Relaxed structures: CaSb2O4

One point defect at a time was put into CaSb2O4: O vacancy (site 4 of 4); H interstitial; Li interstitial. The perfect cell has 28 atoms. Its lattice was held, and the atoms relaxed.

CaSb2O4 (started in C2/m), relaxed in PBEsol+D3(BJ) (SIESTA):
{"group": "P-1", "cell": {"a": 4.129, "b": 5.679, "c": 9.25, "alpha": 94.3, "beta": 102.9, "gamma": 90.0}, "sites": [["Ca", "2i", 0.2341, 0.2577, 0.4682], ["O", "2i", 0.0927, 0.1734, 0.1851], ["O", "2i", 0.2084, 0.8507, 0.4166], ["O", "2i", 0.3233, 0.5684, 0.647], ["O", "2i", 0.4082, 0.0754, 0.8166], ["Sb", "2i", 0.1003, 0.802, 0.2004], ["Sb", "2i", 0.4263, 0.714, 0.853]]}

A neutral O vacancy (site 4 of 4) in CaSb2O4 (C2/m), 28-atom cell, relaxed in r2SCAN+D3(BJ) (our DFT code):
27
Lattice="-0.6489 4.0818 5.9266 0.6489 4.0818 -5.9266 -9.498 -2.0409 0.11" pbc="T T T"
Sb -1.237 3.793 -5.148
O -7.059 2.037 -4.709
Ca -4.457 2.048 -4.344
O -5.551 4.097 -3.47
O -3.327 2.15 -2.346
Sb -1.505 2.131 -1.733
Sb -1.482 6.171 -1.718
Ca -4.445 4.113 -1.43
O -1.859 4.183 -1.052
Sb -7.529 2.033 -0.831
O -5.618 2.019 -0.708
O -5.644 6.127 -0.739
O -7.686 -0.004 -0.17
O -7.642 4.078 -0.178
O -1.749 2.1 0.309
O -3.808 -0.156 0.813
O -3.86 4.084 0.904
Sb -1.951 3.995 0.965
O -7.741 2.037 1.206
Ca -5.045 2.01 1.579
Sb -8.027 -0.005 1.844
Sb -8.03 4.072 1.827
O -6.223 4.062 2.474
O -3.974 2.069 3.595
Ca -5.078 4.086 4.466
O -2.498 4.226 4.692
Sb -8.199 2.041 5.096

A neutral O vacancy (site 4 of 4) in CaSb2O4 (C2/m), 28-atom cell, relaxed in rVV10 (our DFT code):
27
Lattice="-0.6879 4.16 5.9788 0.6879 4.16 -5.9788 -9.5488 -2.08 0.1679" pbc="T T T"
Sb -1.203 3.885 -5.109
O -7.113 2.073 -4.738
Ca -4.456 2.091 -4.35
O -5.555 4.172 -3.472
O -3.325 2.187 -2.331
Sb -1.463 2.173 -1.711
Sb -1.447 6.289 -1.709
Ca -4.448 4.189 -1.413
O -1.815 4.268 -1.01
Sb -7.577 2.067 -0.85
O -5.632 2.057 -0.688
O -5.652 6.237 -0.71
O -7.789 -0.007 -0.182
O -7.757 4.153 -0.194
O -1.675 2.141 0.382
O -3.849 -0.143 0.856
O -3.895 4.152 0.945
Sb -1.95 4.074 1.052
O -7.833 2.074 1.232
Ca -5.088 2.047 1.623
Sb -8.111 -0.008 1.886
Sb -8.116 4.148 1.865
O -6.271 4.142 2.522
O -4.019 2.11 3.655
Ca -5.124 4.164 4.533
O -2.484 4.305 4.783
Sb -8.28 2.079 5.127

A neutral H interstitial in CaSb2O4 (C2/m), 28-atom cell, spin-polarized, relaxed in r2SCAN+D3(BJ) (our DFT code):
29
Lattice="-0.6489 4.0818 5.9266 0.6489 4.0818 -5.9266 -9.498 -2.0409 0.11" pbc="T T T"
Sb -1.333 4.02 -4.99
O -7.369 2.03 -4.851
O -5.602 3.909 -3.546
H -5.95 0.99 -2.745
O -3.255 1.954 -2.429
Sb -1.465 2.003 -1.715
Sb -1.567 6.017 -1.677
Ca -4.566 3.981 -1.481
O -1.948 3.999 -1.093
O -5.686 1.854 -0.952
Sb -7.6 2.059 -0.836
O -5.645 6.258 -0.807
O -7.804 0.022 -0.215
O -7.233 4.104 -0.211
O -1.785 1.978 0.309
O -2.326 6.06 0.254
O -3.89 0.068 0.817
O -4.026 3.894 0.819
Sb -2.11 4.018 0.95
O -7.545 2.063 1.237
Ca -4.929 6.138 1.412
Ca -5.115 1.892 1.457
Sb -8.298 4.064 1.633
Sb -8.082 -0.031 1.786
O -6.328 4.419 2.503
O -3.974 1.986 3.454
Ca -4.954 3.993 4.436
O -2.436 4.017 4.831
Sb -8.206 2.039 5.007

A neutral H interstitial in CaSb2O4 (C2/m), 28-atom cell, spin-polarized, relaxed in PBEsol+D3(BJ) (SIESTA) (doubtful):
29
Lattice="-0.4935 4.1291 5.6573 0.4935 4.1291 -5.6573 -9.0158 -2.0646 -0.0912" pbc="T T T"
O -7.404 2.097 -4.856
Sb -1.323 4.04 -4.663
O -5.462 3.921 -3.502
H -5.678 1.119 -2.451
O -3.029 1.891 -2.49
Sb -1.213 2.017 -1.701
Sb -1.269 5.997 -1.634
Ca -4.336 4.028 -1.513
O -5.438 1.884 -1.148
O -1.864 3.987 -1.087
Sb -7.41 2.173 -1.02
O -7.602 0.08 -0.463
O -6.852 4.217 -0.384
O -2.203 6.092 0.282
O -1.554 1.972 0.38
O -3.733 0.03 0.607
O -3.946 3.92 0.783
Sb -1.999 4.035 1.034
O -7.203 2.113 1.122
Ca -4.87 1.83 1.23
Ca -4.697 6.217 1.199
Sb -7.911 4.179 1.499
Sb -7.841 0.01 1.61
O -6.064 4.588 2.386
O -3.503 1.975 3.075
Ca -4.426 3.975 3.995
Sb -7.752 2.105 4.46
O -5.8 2.204 4.623
O -1.942 4.017 4.578

A neutral Li interstitial in CaSb2O4 (C2/m), 28-atom cell, spin-polarized, relaxed in r2SCAN+D3(BJ) (our DFT code):
29
Lattice="-0.6489 4.0818 5.9266 0.6489 4.0818 -5.9266 -9.498 -2.0409 0.11" pbc="T T T"
Sb -1.292 4.035 -5.098
O -7.456 1.974 -4.732
O -5.603 3.662 -3.461
Li -5.914 1.971 -2.676
O -3.415 1.926 -2.398
Sb -1.561 1.974 -1.87
Sb -1.605 6.043 -1.843
Ca -4.464 4.051 -1.491
O -1.978 4.001 -1.278
Sb -7.82 1.972 -0.754
O -5.813 1.983 -0.843
O -5.739 6.046 -0.749
O -7.679 -0.06 -0.122
O -7.702 4.012 -0.131
O -1.752 1.967 0.16
O -2.038 6.053 0.169
O -3.868 0.015 0.774
O -3.813 3.927 0.783
Sb -1.856 3.991 0.803
Ca -4.767 6.026 1.335
O -7.413 1.976 1.422
Ca -5.05 2.002 1.388
Sb -8.059 -0.031 1.872
Sb -8.077 3.978 1.864
O -6.262 4.353 2.455
O -4.086 2.001 3.488
Ca -5.136 3.968 4.431
O -2.485 4.011 4.716
Sb -8.323 1.975 5.14

A neutral Li interstitial in CaSb2O4 (C2/m), 28-atom cell, spin-polarized, relaxed in rVV10 (our DFT code):
29
Lattice="-0.6879 4.16 5.9788 0.6879 4.16 -5.9788 -9.5488 -2.08 0.1679" pbc="T T T"
Sb -1.26 4.123 -5.07
O -7.64 2.009 -4.78
O -5.606 3.68 -3.467
Li -5.674 2.001 -2.626
O -3.468 1.948 -2.391
Sb -1.565 2.016 -1.868
Sb -1.583 6.164 -1.821
Ca -4.453 4.175 -1.488
O -1.979 4.076 -1.288
O -5.825 2.025 -0.82
Sb -7.836 2.006 -0.724
O -5.778 6.161 -0.734
O -7.774 -0.07 -0.106
O -7.803 4.095 -0.118
O -1.696 2.01 0.22
O -2.089 6.174 0.249
O -3.918 0.037 0.805
O -3.852 3.994 0.801
Sb -1.848 4.059 0.895
Ca -4.742 6.14 1.329
Ca -5.066 2.054 1.409
O -7.482 2.009 1.452
Sb -8.132 -0.067 1.935
Sb -8.156 4.082 1.925
O -6.305 4.469 2.499
O -4.144 2.046 3.541
Ca -5.168 4.002 4.496
O -2.505 4.089 4.801
Sb -8.442 2.012 5.175

A neutral Li interstitial in CaSb2O4 (C2/m), 28-atom cell, spin-polarized, relaxed in PBEsol+D3(BJ) (SIESTA):
29
Lattice="-0.4935 4.1291 5.6573 0.4935 4.1291 -5.6573 -9.0158 -2.0646 -0.0912" pbc="T T T"
O -7.549 2.008 -4.728
Sb -1.279 4.105 -4.709
O -5.409 3.671 -3.465
Li -5.628 1.99 -2.734
O -3.219 1.933 -2.408
Sb -1.316 1.992 -1.855
Sb -1.362 6.117 -1.793
Ca -4.196 4.051 -1.55
O -1.791 4.035 -1.271
Sb -7.55 1.982 -0.915
O -5.52 2.071 -0.938
O -5.438 6.057 -0.948
O -7.614 4.069 -0.391
O -7.282 -0.072 -0.337
O -1.385 1.99 0.26
O -1.944 6.128 0.271
O -3.725 0.068 0.653
O -3.636 3.92 0.722
Sb -1.657 4.031 0.882
Ca -4.396 6.102 1.061
O -7.17 2.012 1.268
Ca -4.837 2.01 1.257
Sb -7.775 -0.066 1.696
Sb -7.827 4.058 1.69
O -5.936 4.434 2.159
O -3.716 2.029 3.235
Ca -4.703 4.039 4.083
O -2.076 4.061 4.511
Sb -7.893 2.016 4.587
